Relaxed point defects in Ba2MgS3 (Pnma)

Each is one defect in a periodic cell, named by the atoms that it adds and removes. Nearby atoms may have rearranged, and its site needn't be the most stable one. Unless it was free, the lattice is the bulk crystal's, which may come from another functional.

One interstitial Ba atom (Ba25Mg12S36, charge +1, atomic moments summing to 0.3 μB), loosely relaxed in r2SCAN:
73
Lattice="-8.9257 -4.3355 0 -8.9257 8.671 0 0 -4.3355 -17.254" pbc="T T T"
Ba -2.457 -3.618 -16.754
Ba -11.435 -2.917 -16.773
Ba -11.044 1.057 -16.457
S -7.782 1.027 -15.997
S -7.818 -7.564 -15.947
S -7.754 -3.29 -15.942
S -4.521 -5.464 -15.454
S -13.488 -1.077 -15.509
S -4.362 -1.097 -15.53
Ba -9.906 -5.415 -15.401
Mg -5.604 1.037 -14.953
Mg -5.549 -3.238 -14.929
Mg -14.531 1.066 -14.943
Ba -8.165 3.222 -13.553
Ba -8.186 -1.1 -13.531
S -10.471 1.054 -13.281
S -10.384 -3.339 -13.213
S -1.473 -3.183 -13.221
Ba -7.765 -5.435 -12.977
S -6.019 1.056 -12.569
S -5.899 -3.172 -12.515
S -14.833 0.975 -12.511
Ba -12.57 -1.145 -12.314
Ba -12.512 3.237 -12.284
Ba -3.689 -1.056 -12.207
Mg -9.988 1.046 -10.869
Mg -9.985 -3.26 -10.779
Mg -9.979 5.416 -10.788
S -8.861 -1.104 -10.314
S -8.885 3.23 -10.348
S -8.852 -5.427 -10.15
S -12.19 1.047 -9.874
S -12.205 -3.259 -9.84
S -3.268 -3.261 -9.845
Ba -15.402 1.028 -9.353
Ba -6.542 1.079 -9.408
Ba -6.489 -3.227 -9.344
Ba -11.285 -1.092 -7.818
Ba -2.371 -1.101 -7.807
Ba -11.275 3.219 -7.848
S -5.616 -1.071 -7.367
S -14.525 3.241 -7.387
S -5.594 3.211 -7.365
S -8.906 5.386 -6.951
S -8.93 -3.256 -6.916
S -8.943 1.07 -6.924
Mg -7.827 -1.085 -6.367
Mg -16.74 3.234 -6.402
Mg -7.808 3.219 -6.375
Ba -5.238 -3.265 -4.975
Ba -14.144 1.07 -4.978
Ba -5.213 1.064 -4.966
S -11.811 -1.102 -4.669
S -2.889 -1.113 -4.726
S -11.824 3.246 -4.739
S -7.364 -1.094 -3.961
S -16.265 3.24 -3.993
S -7.327 3.222 -3.974
Ba -9.633 5.396 -3.789
Ba -9.664 -3.279 -3.727
Ba -9.672 1.081 -3.734
Mg -3.384 -1.191 -2.389
Mg -12.335 3.316 -2.399
Mg -12.34 -1.097 -2.316
S -4.513 1.024 -1.789
S -13.474 1.107 -1.802
S -13.47 5.403 -1.732
S -10.115 3.315 -1.377
S -10.102 7.476 -1.368
S -10.164 -1.088 -1.228
Ba -6.779 -1.116 -0.832
Ba -15.814 3.237 -0.789
Ba -6.891 3.225 -0.808

One interstitial Mg atom (Ba24Mg13S36, charge +2), relaxed in r2SCAN:
73
Lattice="-8.9257 -4.3355 0 -8.9257 8.671 0 0 -4.3355 -17.254" pbc="T T T"
Mg -5.078 -3.258 -16.952
Ba -11.024 -3.249 -16.493
Ba -10.985 1.085 -16.473
Ba -1.754 -3.273 -16.334
S -7.418 -3.263 -16.126
S -7.673 -7.579 -15.987
S -7.777 1.068 -16.003
S -4.374 -5.218 -15.567
S -4.386 -1.29 -15.579
S -13.333 -1.102 -15.583
Mg -5.559 1.067 -15.058
Mg -14.408 1.092 -15.02
Mg -5.53 -3.25 -14.478
Ba -8.166 -5.46 -13.472
Ba -8.212 -1.05 -13.517
Ba -8.116 3.241 -13.5
S -10.449 -3.28 -13.347
S -10.489 1.113 -13.289
S -1.534 -3.27 -13.215
S -5.968 1.023 -12.67
S -14.881 1.117 -12.644
S -6.129 -3.24 -12.304
Ba -12.605 -1.095 -12.345
Ba -3.645 -1.087 -12.212
Ba -12.588 3.242 -12.199
Mg -9.996 -3.245 -10.897
Mg -10.022 1.078 -10.854
Mg -10.007 5.397 -10.794
S -8.908 -1.081 -10.351
S -8.918 -5.425 -10.333
S -8.871 3.231 -10.337
S -12.215 -3.253 -9.915
S -12.236 1.077 -9.883
S -3.303 -3.273 -9.836
Ba -6.538 1.069 -9.464
Ba -15.461 1.096 -9.44
Ba -6.604 -3.274 -9.278
Ba -11.333 -1.092 -7.862
Ba -2.397 -1.086 -7.84
Ba -11.35 3.229 -7.801
S -5.648 -1.071 -7.39
S -5.648 3.254 -7.431
S -14.573 3.212 -7.347
S -8.993 1.076 -6.967
S -9 5.418 -6.961
S -8.984 -3.272 -6.932
Mg -7.872 3.253 -6.473
Mg -7.881 -1.088 -6.439
Mg -16.791 3.223 -6.375
Ba -5.284 1.085 -5.066
Ba -5.27 -3.263 -4.955
Ba -14.19 1.069 -4.961
S -11.873 -1.093 -4.679
S -2.958 -1.099 -4.675
S -11.889 3.242 -4.639
S -7.428 3.244 -4.06
S -7.434 -1.092 -4.042
S -16.328 3.236 -3.962
Ba -9.746 -3.281 -3.778
Ba -9.73 1.087 -3.793
Ba -9.735 5.416 -3.787
Mg -3.384 -1.154 -2.29
Mg -12.339 -1.039 -2.308
Mg -12.363 3.247 -2.259
S -4.601 1.069 -1.933
S -13.472 1.064 -1.662
S -13.477 5.424 -1.672
S -10.152 3.241 -1.264
S -10.128 7.606 -1.251
S -10.167 -1.115 -1.249
Ba -7.062 -1.277 -1.005
Ba -7.086 3.435 -0.994
Ba -15.786 3.231 -0.808

One interstitial Mg atom (Ba24Mg13S36, charge +1, atomic moments summing to 0.3 μB), relaxed in r2SCAN:
73
Lattice="-8.9257 -4.3355 0 -8.9257 8.671 0 0 -4.3355 -17.254" pbc="T T T"
Mg -5.088 -3.257 -16.947
Ba -11.053 -3.253 -16.491
Ba -11.008 1.086 -16.467
Ba -1.756 -3.275 -16.327
S -7.426 -3.261 -16.092
S -7.678 -7.58 -15.956
S -7.782 1.07 -15.979
S -4.377 -5.224 -15.56
S -4.39 -1.287 -15.574
S -13.349 -1.107 -15.569
Mg -5.551 1.056 -15.05
Mg -14.395 1.096 -15.017
Mg -5.524 -3.252 -14.474
Ba -8.177 -5.453 -13.499
Ba -8.211 -1.054 -13.542
Ba -8.133 3.232 -13.522
S -10.451 -3.274 -13.343
S -10.489 1.098 -13.284
S -1.543 -3.268 -13.212
S -5.971 1.024 -12.655
S -14.888 1.116 -12.634
Ba -12.608 -1.096 -12.38
S -6.109 -3.249 -12.294
Ba -3.641 -1.078 -12.239
Ba -12.573 3.231 -12.22
Mg -9.994 -3.246 -10.906
Mg -10.02 1.077 -10.864
Mg -10.009 5.394 -10.803
S -8.917 -5.428 -10.33
S -8.906 -1.082 -10.343
S -8.867 3.231 -10.328
S -12.212 -3.248 -9.916
S -12.232 1.071 -9.882
S -3.301 -3.272 -9.833
Ba -6.536 1.069 -9.471
Ba -15.458 1.095 -9.445
Ba -6.604 -3.272 -9.276
Ba -11.332 -1.093 -7.868
Ba -2.396 -1.082 -7.85
Ba -11.348 3.225 -7.813
S -5.646 -1.065 -7.391
S -5.647 3.253 -7.433
S -14.57 3.21 -7.348
S -8.992 1.076 -6.963
S -9.002 5.421 -6.958
S -8.985 -3.273 -6.93
Mg -7.871 3.256 -6.469
Mg -7.878 -1.089 -6.436
Mg -16.787 3.224 -6.37
Ba -5.282 1.086 -5.05
Ba -5.273 -3.26 -4.94
Ba -14.19 1.07 -4.947
S -11.873 -1.089 -4.694
S -2.954 -1.097 -4.686
S -11.886 3.244 -4.651
S -7.421 3.246 -4.063
S -7.424 -1.089 -4.047
S -16.32 3.236 -3.964
Ba -9.735 -3.276 -3.75
Ba -9.719 1.085 -3.758
Ba -9.726 5.417 -3.755
Mg -3.385 -1.148 -2.296
Mg -12.34 -1.041 -2.318
Mg -12.362 3.249 -2.264
S -4.595 1.072 -1.932
S -13.471 1.066 -1.684
S -13.472 5.427 -1.694
S -10.165 -1.116 -1.277
S -10.149 3.243 -1.284
S -10.122 7.604 -1.283
Ba -7.073 -1.282 -0.994
Ba -7.098 3.439 -0.98
Ba -15.792 3.238 -0.792

S in place of one Ba atom (Ba23Mg12S37, charge +2), loosely relaxed in r2SCAN:
72
Lattice="-8.9257 -4.3355 0 -8.9257 8.671 0 0 -4.3355 -17.254" pbc="T T T"
Ba -11.008 -3.266 -16.441
Ba -2.055 -3.257 -16.417
Ba -11 1.073 -16.424
S -7.771 -7.586 -16.018
S -7.768 -3.28 -15.992
S -7.754 1.065 -16.015
S -4.411 -5.419 -15.597
S -13.367 -1.098 -15.592
S -4.424 -1.103 -15.562
Mg -5.55 -3.278 -14.995
Mg -14.489 1.096 -14.988
Mg -5.551 1.071 -14.995
Ba -8.199 -1.105 -13.584
Ba -8.202 -5.443 -13.501
Ba -8.177 3.27 -13.528
S -10.558 -3.231 -13.276
S -10.505 1.07 -13.29
S -1.593 -3.275 -13.239
S -6.038 -3.25 -12.601
S -6.056 1.047 -12.607
S -14.985 1.1 -12.639
Ba -3.708 -1.105 -12.326
Ba -12.749 -1.032 -12.318
Ba -12.694 3.196 -12.291
Mg -10.112 -3.226 -10.901
Mg -10.038 1.064 -10.92
Mg -9.983 5.406 -10.856
S -9.043 -5.369 -10.259
S -8.873 -1.103 -10.331
S -8.93 3.214 -10.257
S -12.198 1.014 -9.858
S -3.317 -3.319 -9.791
S -12.318 -3.157 -9.822
Ba -6.625 -3.305 -9.548
Ba -6.603 1.111 -9.534
S -15.902 1.067 -8.387
Ba -11.226 3.107 -8
Ba -11.125 -1.065 -7.91
Ba -2.471 -1.02 -7.938
S -14.854 2.721 -7.689
S -5.903 3.777 -7.669
S -5.597 -1.103 -7.391
S -8.722 5.397 -7.147
S -8.907 -3.226 -6.914
S -8.866 1.045 -6.907
Mg -7.924 -5.288 -6.283
Mg -7.742 -1.108 -6.337
Mg -7.871 3.101 -6.261
Ba -5.115 -3.189 -4.84
Ba -5.128 0.972 -4.833
Ba -14.044 1.088 -4.803
S -11.755 3.295 -4.771
S -11.853 -1.123 -4.744
S -2.738 -1.14 -4.663
S -16.211 3.234 -4.019
S -7.27 3.24 -3.998
S -7.308 -1.101 -3.939
Ba -9.664 1.04 -3.667
Ba -9.639 -3.23 -3.638
Ba -9.616 5.4 -3.495
Mg -12.268 -1.105 -2.271
Mg -12.236 3.248 -2.28
Mg -3.282 -1.106 -2.207
S -13.36 1.084 -1.758
S -4.428 1.052 -1.754
S -13.352 5.407 -1.753
S -10.079 -1.087 -1.28
S -10.044 3.22 -1.274
S -10.011 7.584 -1.235
Ba -6.812 -1.094 -0.739
Ba -15.708 3.249 -0.715
Ba -6.789 3.216 -0.713

S in place of one Ba atom (Ba23Mg12S37, charge -2), loosely relaxed in r2SCAN:
72
Lattice="-8.9257 -4.3355 0 -8.9257 8.671 0 0 -4.3355 -17.254" pbc="T T T"
Ba -11.018 -3.236 -16.466
Ba -2.077 -3.212 -16.451
Ba -11.009 1.103 -16.474
S -7.784 -7.564 -16.07
S -7.754 -3.24 -16.027
S -7.761 1.09 -16.045
S -4.409 -5.39 -15.631
S -13.373 -1.074 -15.638
S -4.44 -1.069 -15.57
Mg -14.491 1.114 -15.064
Mg -5.54 -3.254 -15.017
Mg -5.558 1.109 -15.029
Ba -8.167 -1.086 -13.586
Ba -8.173 -5.405 -13.513
Ba -8.177 3.289 -13.529
S -10.509 1.038 -13.378
S -10.547 -3.187 -13.346
S -1.578 -3.223 -13.298
S -14.96 1.138 -12.728
S -6.004 -3.243 -12.629
S -6.05 1.078 -12.647
Ba -3.696 -1.067 -12.303
Ba -12.77 -1.004 -12.29
Ba -12.631 3.209 -12.265
Mg -10.032 1.039 -10.966
Mg -10.063 -3.194 -10.949
Mg -9.95 5.444 -10.847
S -9.069 3.197 -10.483
S -9.03 -5.317 -10.387
S -8.831 -1.098 -10.402
S -12.251 -3.173 -9.915
S -3.3 -3.228 -9.898
S -12.158 1.022 -9.912
Ba -6.554 -3.418 -9.414
Ba -6.565 1.173 -9.435
S -6.557 4.004 -8.489
Ba -11.086 -1.041 -7.934
Ba -2.421 -1.03 -7.871
Ba -11.377 3.224 -7.909
S -5.621 -1.092 -7.398
S -14.514 3.289 -7.271
S -14.052 -1.046 -7.128
S -8.923 -3.246 -6.899
S -8.853 1.121 -6.893
S -9.279 5.518 -6.759
Mg -7.885 3.445 -6.523
Mg -7.787 -1.084 -6.376
Mg -16.762 3.176 -6.43
Ba -5.207 -3.262 -4.947
Ba -5.256 1.083 -4.905
Ba -14.096 1.154 -4.913
S -11.794 -1.081 -4.659
S -2.943 -1.03 -4.612
S -11.798 3.259 -4.609
S -7.384 3.331 -4.07
S -7.363 -1.086 -3.956
S -16.308 3.258 -3.961
Ba -9.68 -3.25 -3.721
Ba -9.661 1.119 -3.737
Ba -9.722 5.462 -3.676
Mg -12.284 -1.062 -2.273
Mg -3.391 -1.046 -2.226
Mg -12.286 3.258 -2.229
S -13.419 1.091 -1.696
S -4.518 1.13 -1.703
S -13.412 5.432 -1.696
S -10.087 -1.055 -1.261
S -10.073 3.254 -1.238
S -10.108 7.633 -1.235
Ba -6.853 -1.067 -0.801
Ba -15.782 3.264 -0.811
Ba -6.848 3.269 -0.827

S in place of one Ba atom (Ba23Mg12S37, charge -4), relaxed in r2SCAN:
72
Lattice="-8.9257 -4.3355 0 -8.9257 8.671 0 0 -4.3355 -17.254" pbc="T T T"
Ba -1.946 -3.197 -16.368
Ba -10.899 -3.292 -16.348
Ba -10.857 1.087 -16.346
S -7.729 -7.604 -16.165
S -4.264 -5.288 -16.042
S -7.691 -3.28 -15.954
S -7.71 1.049 -16.014
S -13.243 -1.216 -15.84
Mg -14.292 1.12 -15.651
S -4.363 -1.112 -15.539
Mg -5.491 1.07 -15.064
Mg -5.442 -3.347 -15.026
Ba -8.035 -1.164 -13.482
S -14.318 1.248 -13.369
S -10.418 -3.243 -13.251
S -10.317 0.943 -13.306
Ba -8.009 3.42 -13.283
S -1.484 -3.235 -13.24
Ba -7.886 -5.674 -13.026
S -5.937 1.057 -12.671
S -5.811 -3.315 -12.602
Ba -12.684 -1.042 -12.434
Ba -3.535 -1.113 -12.203
Ba -12.347 3.186 -12.122
Mg -10.136 0.735 -10.852
Mg -10.107 -3.104 -10.818
S -16.083 0.734 -10.789
Mg -9.528 5.378 -10.493
S -8.746 -1.146 -10.264
S -9.509 2.906 -10.324
S -9.125 -5.148 -10.129
S -12.344 -3.155 -9.867
S -12.329 0.788 -9.896
S -3.171 -3.23 -9.794
Ba -6.645 1.931 -9.577
Ba -6.491 -3.343 -9.381
Ba -11.466 3.11 -7.887
Ba -11.422 -1.105 -7.789
Ba -2.484 -1.029 -7.827
S -5.673 -1.014 -7.377
S -14.555 3.316 -7.23
S -5.628 3.297 -7.107
S -9.021 -3.23 -6.813
S -9.026 1.149 -6.825
S -9.202 5.42 -6.78
Mg -16.817 3.187 -6.471
Mg -7.873 -1.03 -6.444
Mg -7.902 3.358 -6.332
Ba -5.294 -3.229 -4.926
Ba -14.204 1.125 -4.916
Ba -5.302 1.106 -4.922
S -11.84 -1.061 -4.613
S -3.009 -1.063 -4.51
S -11.903 3.267 -4.519
S -7.442 -1.059 -3.979
S -16.384 3.25 -3.98
S -7.452 3.298 -3.893
Ba -9.742 -3.253 -3.685
Ba -9.742 1.12 -3.686
Ba -9.789 5.441 -3.654
Mg -12.325 -1.065 -2.235
Mg -12.337 3.232 -2.096
Mg -3.443 -1.049 -2.042
S -4.567 1.162 -1.761
S -13.478 1.048 -1.722
S -13.505 5.4 -1.608
S -10.113 -1.051 -1.252
S -10.09 3.236 -1.18
S -10.096 7.593 -1.214
Ba -6.933 -1.021 -0.838
Ba -15.844 3.173 -0.844
Ba -6.846 3.224 -0.757

S in place of one Ba atom (Ba23Mg12S37, charge +3, atomic moments summing to 0.6 μB), relaxed in r2SCAN:
72
Lattice="-8.9257 -4.3355 0 -8.9257 8.671 0 0 -4.3355 -17.254" pbc="T T T"
Ba -10.993 -3.265 -16.452
Ba -2.075 -3.241 -16.412
Ba -10.944 1.068 -16.449
S -7.768 -3.286 -15.988
S -7.74 1.07 -16.014
S -7.721 -7.589 -15.898
S -4.377 -5.404 -15.6
S -13.334 -1.108 -15.592
S -4.42 -1.104 -15.558
Mg -14.36 1.094 -15.074
Mg -5.551 -3.268 -15.002
Mg -5.541 1.061 -14.998
Ba -8.194 -1.106 -13.583
Ba -8.243 -5.372 -13.491
Ba -8.215 3.188 -13.518
S -10.561 -3.231 -13.276
S -10.533 1.054 -13.312
S -1.567 -3.275 -13.244
S -15.008 1.093 -12.723
S -6.034 -3.266 -12.605
S -6.052 1.051 -12.608
Ba -12.715 -1.09 -12.341
Ba -3.717 -1.105 -12.317
Ba -12.654 3.241 -12.322
Mg -10.113 -3.232 -10.892
Mg -10.065 1.044 -10.939
Mg -9.982 5.406 -10.843
S -9.029 -5.374 -10.274
S -8.895 -1.1 -10.34
S -8.961 3.191 -10.289
S -12.265 1.015 -9.926
S -3.319 -3.323 -9.806
S -12.321 -3.161 -9.83
Ba -6.627 -3.288 -9.534
Ba -6.615 1.095 -9.525
S -15.915 1.071 -8.368
Ba -11.251 3.1 -8.001
Ba -11.143 -1.064 -7.908
Ba -2.482 -1.026 -7.929
S -14.866 2.722 -7.675
S -5.921 3.778 -7.671
S -5.601 -1.1 -7.386
S -8.737 5.4 -7.137
S -8.921 -3.222 -6.927
S -8.885 1.046 -6.919
Mg -7.933 -5.276 -6.268
Mg -7.751 -1.105 -6.339
Mg -7.886 3.098 -6.255
Ba -5.12 -3.176 -4.825
Ba -5.123 0.969 -4.818
Ba -14.052 1.091 -4.787
S -11.759 3.304 -4.764
S -11.857 -1.119 -4.728
S -2.744 -1.14 -4.646
S -16.208 3.246 -4.006
S -7.275 3.233 -3.994
S -7.317 -1.092 -3.937
Ba -9.673 1.04 -3.668
Ba -9.643 -3.23 -3.649
Ba -9.607 5.413 -3.505
Mg -12.264 -1.108 -2.256
Mg -12.234 3.252 -2.277
Mg -3.269 -1.094 -2.194
S -13.356 1.087 -1.731
S -4.436 1.051 -1.724
S -13.346 5.417 -1.713
S -10.064 -1.104 -1.262
S -10.037 3.224 -1.278
S -9.99 7.613 -1.214
Ba -6.808 -1.079 -0.754
Ba -15.692 3.236 -0.729
Ba -6.793 3.213 -0.721

S in place of one Ba atom (Ba23Mg12S37, charge +1, atomic moments summing to 0.6 μB), loosely relaxed in r2SCAN:
72
Lattice="-8.9257 -4.3355 0 -8.9257 8.671 0 0 -4.3355 -17.254" pbc="T T T"
Ba -11.009 -3.264 -16.455
Ba -11.003 1.071 -16.46
Ba -2.059 -3.247 -16.422
S -7.774 -7.592 -16.014
S -7.77 -3.275 -15.989
S -7.769 1.064 -16.009
S -4.412 -5.421 -15.594
S -13.374 -1.102 -15.601
S -4.431 -1.1 -15.544
Mg -5.548 -3.276 -15.005
Mg -14.488 1.088 -14.995
Mg -5.56 1.07 -15.001
Ba -8.19 -1.11 -13.59
Ba -8.19 -5.443 -13.488
Ba -8.163 3.262 -13.526
S -10.551 -3.225 -13.292
S -10.524 1.046 -13.31
S -1.566 -3.277 -13.23
S -6.032 -3.248 -12.604
S -6.055 1.037 -12.601
S -14.957 1.097 -12.632
Ba -12.748 -1.067 -12.356
Ba -3.689 -1.109 -12.295
Ba -12.668 3.225 -12.312
Mg -10.001 1.039 -10.962
Mg -10.11 -3.23 -10.903
Mg -9.951 5.406 -10.81
S -9.039 -5.344 -10.303
S -8.887 -1.099 -10.327
S -8.982 3.154 -10.304
S -12.205 1.029 -9.855
S -3.318 -3.323 -9.824
S -12.297 -3.142 -9.817
Ba -6.61 -3.338 -9.513
Ba -6.59 1.134 -9.496
S -14.94 1.041 -8.755
Ba -2.435 -1.076 -7.882
Ba -11.206 3.209 -7.882
Ba -11.102 -1.097 -7.849
S -14.618 -0.604 -7.569
S -14.644 2.719 -7.607
S -5.607 -1.102 -7.412
S -8.832 -3.292 -6.915
S -8.813 1.115 -6.906
S -9.154 5.406 -6.834
Mg -7.753 -1.101 -6.362
Mg -16.884 3.131 -6.384
Mg -7.924 3.364 -6.358
Ba -5.193 -3.21 -4.851
Ba -5.205 1.028 -4.86
S -11.845 -1.117 -4.707
Ba -14.098 1.076 -4.748
S -11.866 3.248 -4.682
S -2.894 -1.076 -4.62
S -7.344 -1.09 -3.951
S -16.235 3.236 -4.043
S -7.315 3.247 -4.02
Ba -9.657 -3.266 -3.686
Ba -9.673 1.073 -3.697
Ba -9.696 5.418 -3.649
Mg -12.276 -1.117 -2.249
Mg -3.343 -1.073 -2.2
Mg -12.287 3.244 -2.236
S -13.391 1.059 -1.692
S -4.506 1.08 -1.723
S -13.406 5.418 -1.721
S -10.079 -1.094 -1.278
S -10.07 3.23 -1.281
S -10.055 7.595 -1.244
Ba -6.839 3.226 -0.751
Ba -6.849 -1.09 -0.75
Ba -15.763 3.238 -0.747

S in place of one Ba atom (Ba23Mg12S37, charge -1, atomic moments summing to 0.6 μB), loosely relaxed in r2SCAN:
72
Lattice="-8.9257 -4.3355 0 -8.9257 8.671 0 0 -4.3355 -17.254" pbc="T T T"
Ba -11.012 -3.24 -16.469
Ba -11.001 1.105 -16.46
Ba -2.076 -3.211 -16.449
S -7.785 -7.557 -16.064
S -7.759 -3.246 -16.021
S -7.755 1.093 -16.035
S -4.41 -5.389 -15.628
S -13.365 -1.071 -15.626
S -4.433 -1.071 -15.563
Mg -14.49 1.119 -15.061
Mg -5.543 -3.253 -15.018
Mg -5.547 1.107 -15.027
Ba -8.165 -1.081 -13.592
Ba -8.148 3.295 -13.553
Ba -8.182 -5.407 -13.511
S -1.559 -3.256 -13.271
S -10.545 -3.18 -13.337
S -10.481 1.082 -13.339
S -14.955 1.136 -12.717
S -6.009 -3.237 -12.626
S -6.033 1.077 -12.637
Ba -3.677 -1.079 -12.308
Ba -12.741 -0.997 -12.309
Ba -12.655 3.217 -12.282
Mg -10.063 -3.193 -10.946
Mg -9.999 1.056 -10.941
Mg -9.932 5.444 -10.835
S -9.035 -5.315 -10.373
S -8.816 -1.092 -10.392
S -8.938 3.209 -10.392
S -3.282 -3.251 -9.892
S -12.259 -3.154 -9.895
S -12.136 1.047 -9.908
Ba -6.553 1.097 -9.492
Ba -6.551 -3.44 -9.424
S -6.652 4.113 -8.435
Ba -11.049 -1.033 -7.948
Ba -2.415 -1.029 -7.883
Ba -11.401 3.226 -7.884
S -5.614 -1.08 -7.419
S -14.129 -1.056 -7.257
S -14.534 3.23 -7.285
S -8.916 -3.247 -6.906
S -8.838 1.12 -6.912
S -9.26 5.515 -6.771
Mg -7.976 3.411 -6.455
Mg -7.775 -1.093 -6.382
Mg -16.771 3.193 -6.41
Ba -5.21 -3.266 -4.947
Ba -5.252 1.062 -4.892
Ba -14.123 1.168 -4.89
S -11.842 -1.07 -4.721
S -2.942 -1.043 -4.633
S -11.803 3.256 -4.621
S -7.372 3.316 -4.07
S -7.367 -1.086 -3.969
S -16.315 3.264 -3.957
Ba -9.698 -3.25 -3.728
Ba -9.677 1.109 -3.729
Ba -9.728 5.466 -3.661
Mg -12.303 -1.064 -2.3
Mg -3.391 -1.05 -2.235
Mg -12.289 3.262 -2.231
S -13.422 1.091 -1.711
S -4.522 1.127 -1.721
S -13.414 5.433 -1.704
S -10.105 -1.058 -1.294
S -10.075 3.256 -1.246
S -10.112 7.632 -1.235
Ba -6.859 -1.064 -0.803
Ba -15.783 3.267 -0.803
Ba -6.85 3.266 -0.809

S in place of one Ba atom (Ba23Mg12S37, charge -3, atomic moments summing to 0.7 μB), loosely relaxed in r2SCAN:
72
Lattice="-8.9257 -4.3355 0 -8.9257 8.671 0 0 -4.3355 -17.254" pbc="T T T"
Ba -10.979 -3.242 -16.403
Ba -1.989 -3.208 -16.398
Ba -10.929 1.101 -16.417
S -7.74 -7.557 -16.086
S -7.714 -3.266 -15.957
S -7.734 1.066 -15.999
S -4.29 -5.334 -15.758
S -13.334 -1.109 -15.661
S -4.368 -1.085 -15.548
Mg -14.384 1.162 -15.27
Mg -5.465 -3.276 -15.001
Mg -5.522 1.078 -15.015
Ba -8.113 -1.123 -13.52
Ba -8.098 -5.406 -13.41
S -10.53 -3.167 -13.281
S -10.46 0.963 -13.323
Ba -8.083 3.327 -13.349
S -1.452 -3.224 -13.212
S -14.679 1.351 -12.97
S -5.887 -3.257 -12.604
S -5.999 1.002 -12.638
Ba -12.871 -0.998 -12.302
Ba -3.589 -1.096 -12.23
Ba -12.428 3.239 -12.166
Mg -10.084 -3.137 -10.867
Mg -10.153 0.776 -10.897
S -16.102 0.137 -10.656
Mg -9.587 5.4 -10.693
S -9.011 -5.215 -10.309
S -8.782 -1.135 -10.304
S -9.445 2.934 -10.281
S -12.295 -3.175 -9.875
S -12.302 0.894 -9.871
S -3.156 -3.213 -9.841
Ba -6.496 -3.355 -9.413
Ba -6.653 1.471 -9.447
Ba -2.404 -1.039 -7.857
Ba -11.417 3.167 -7.865
Ba -11.404 -1.087 -7.798
S -5.653 -1.026 -7.409
S -14.524 3.313 -7.263
S -5.595 3.239 -7.175
S -8.972 -3.243 -6.867
S -8.984 1.127 -6.848
S -9.125 5.432 -6.81
Mg -7.843 -1.05 -6.422
Mg -16.762 3.195 -6.427
Mg -7.85 3.347 -6.37
Ba -5.236 -3.237 -4.94
Ba -14.16 1.106 -4.937
Ba -5.251 1.11 -4.917
S -11.804 -1.061 -4.602
S -2.934 -1.053 -4.596
S -11.842 3.256 -4.574
S -7.385 -1.069 -3.974
S -16.313 3.258 -3.954
S -7.398 3.292 -3.908
Ba -9.684 -3.245 -3.705
Ba -9.688 1.117 -3.697
Ba -9.715 5.443 -3.682
Mg -12.286 -1.062 -2.222
Mg -3.378 -1.052 -2.18
Mg -12.301 3.252 -2.185
S -13.43 1.08 -1.683
S -4.503 1.129 -1.704
S -13.429 5.431 -1.671
S -10.076 -1.046 -1.232
S -10.082 3.251 -1.201
S -10.078 7.617 -1.226
Ba -6.852 -1.039 -0.815
Ba -15.784 3.231 -0.791
Ba -6.828 3.245 -0.766

S in place of one Mg atom (Ba24Mg11S37, charge +2), relaxed in r2SCAN:
72
Lattice="-8.9257 -4.3355 0 -8.9257 8.671 0 0 -4.3355 -17.254" pbc="T T T"
Ba -10.963 -3.273 -16.513
Ba -2.284 -3.205 -16.502
Ba -11.097 1.168 -16.487
S -7.818 -3.24 -16.005
S -7.848 1.097 -16.015
S -16.276 0.927 -15.895
S -4.463 -5.158 -15.556
S -13.551 -1.149 -15.491
S -4.47 -1.026 -15.545
S -14.405 0.784 -15.05
Mg -5.632 -3.138 -14.973
Mg -5.719 0.952 -14.94
Ba -8.162 -5.36 -13.593
Ba -8.262 -1.099 -13.523
Ba -8.291 3.116 -13.543
S -1.483 -3.237 -13.369
S -10.505 -3.298 -13.293
S -10.592 1.04 -13.309
S -14.793 0.939 -13.033
S -6.081 -3.232 -12.572
S -6.071 1.091 -12.559
Ba -12.61 3.334 -12.418
Ba -3.726 -1.1 -12.316
Ba -12.554 -1.21 -12.213
Mg -9.999 -3.311 -10.859
Mg -1.072 -3.247 -10.924
Mg -10.091 1.081 -10.888
S -8.804 -5.462 -10.404
S -8.979 -1.086 -10.352
S -8.908 3.24 -10.392
S -12.345 1.094 -9.958
S -12.211 -3.317 -9.861
S -3.272 -3.261 -9.93
Ba -6.53 -3.243 -9.394
Ba -6.585 1.057 -9.376
Ba -15.522 1.069 -9.273
Ba -11.319 3.238 -7.856
Ba -11.314 -1.088 -7.839
Ba -2.384 -1.124 -7.814
S -5.616 -1.092 -7.362
S -5.627 3.231 -7.356
S -14.545 3.257 -7.361
S -8.963 -3.252 -6.942
S -8.969 1.078 -6.933
S -8.932 5.408 -6.926
Mg -7.837 -5.402 -6.376
Mg -7.828 -1.089 -6.364
Mg -7.836 3.224 -6.34
Ba -5.195 -3.241 -4.924
Ba -14.117 1.077 -4.921
Ba -5.191 1.084 -4.924
S -11.801 3.258 -4.663
S -11.794 -1.07 -4.645
S -2.863 -1.089 -4.64
S -7.339 -1.079 -3.958
S -16.278 3.25 -3.988
S -7.347 3.256 -3.949
Ba -9.659 -3.232 -3.709
Ba -9.654 1.09 -3.699
Ba -9.666 5.413 -3.706
Mg -12.255 -1.072 -2.258
Mg -3.324 -1.072 -2.26
Mg -12.265 3.268 -2.275
S -13.381 1.103 -1.667
S -4.477 1.105 -1.723
S -13.407 5.425 -1.664
S -10.033 -1.109 -1.207
S -10.102 3.293 -1.207
S -10.051 7.658 -1.198
Ba -15.759 3.135 -0.948
Ba -6.727 -1.015 -0.811
Ba -6.868 3.252 -0.801
